Relaxed structures from a DFT study of the aqueous cleavage of the Ti-N bond of Ti(NH2)3-NHTi(NH2)3 (a cluster model of a nitrogen-rich nitride of Ti) by OH⁻; 3 further explicit waters, hydrolysis

They can include metastable forms and fragments. Learned potentials proposed many of the starting structures.

The reactants' complex (20 H, 7 N, 4 O and 2 Ti atoms, charge -1, singlet), relaxed in B3LYP-D4 in a continuum of water:
33
pbc="F F F"
N -0.175 1.8 3.438
Ti 0.17 1.211 1.246
N 2.643 0.433 2.221
N 1.308 2.817 1.025
N 0.861 0.129 -0.479
Ti 0.017 -1.659 -1.347
N -1.462 -2.957 -2.513
N -2.173 -0.671 -0.795
N -0.573 0.03 -3.194
O -1.285 1.819 0.631
O 1.36 -2.2 -2.305
O 0 -2.616 0.105
O -0.264 -0.554 2.051
H 0.668 1.637 3.994
H -0.921 1.249 3.867
H 2.729 -0.583 2.149
H 2.748 0.662 3.212
H 0.965 3.722 0.699
H 2.269 2.932 1.345
H 0.985 0.821 -1.223
H -1.706 -2.57 -3.428
H -2.343 -3.112 -2.017
H -2.681 -1.253 -0.127
H -2.003 0.234 -0.334
H -0.935 0.905 -2.81
H 0.26 0.27 -3.736
H -0.189 -1.291 1.405
H -1.269 -0.301 -3.866
H 1.819 -0.141 -0.238
H -1.058 -3.88 -2.689
H 3.453 0.833 1.742
H -2.802 -0.505 -1.581
H -0.415 2.787 3.552

The products' complex (20 H, 7 N, 4 O and 2 Ti atoms, charge -1, singlet), relaxed in B3LYP-D4 in a continuum of water:
33
pbc="F F F"
N -1.801 2.764 -0.555
Ti -1.473 0.675 0.3
N -3.023 -0.061 -1.795
N -3.313 0.702 1.046
N -1.277 -1.523 0.645
Ti 2.746 -1.211 0.566
N 2.499 0.673 -0.273
N 1.974 -0.151 2.366
N 3.35 -1.675 -1.552
O -0.567 1.156 1.637
O 1.472 -2.412 0.578
O 4.234 -1.76 1.273
O -0.186 0.457 -1.138
H -2.267 3.388 0.107
H -0.926 3.213 -0.835
H -3.806 0.57 -1.977
H -3.425 -0.992 -1.664
H -3.534 0.956 2.009
H -4.184 0.498 0.559
H -1.798 -2.048 -0.061
H 3.033 0.941 -1.102
H 2.469 1.501 0.325
H 2.614 0.569 2.706
H 1.812 -0.791 3.146
H 2.6 -1.452 -2.211
H 3.568 -2.666 -1.678
H 0.766 0.538 -0.839
H 4.174 -1.15 -1.855
H -1.66 -1.803 1.55
H -0.289 -1.848 0.605
H -2.466 -0.099 -2.65
H 1.074 0.314 2.158
H -2.392 2.726 -1.389
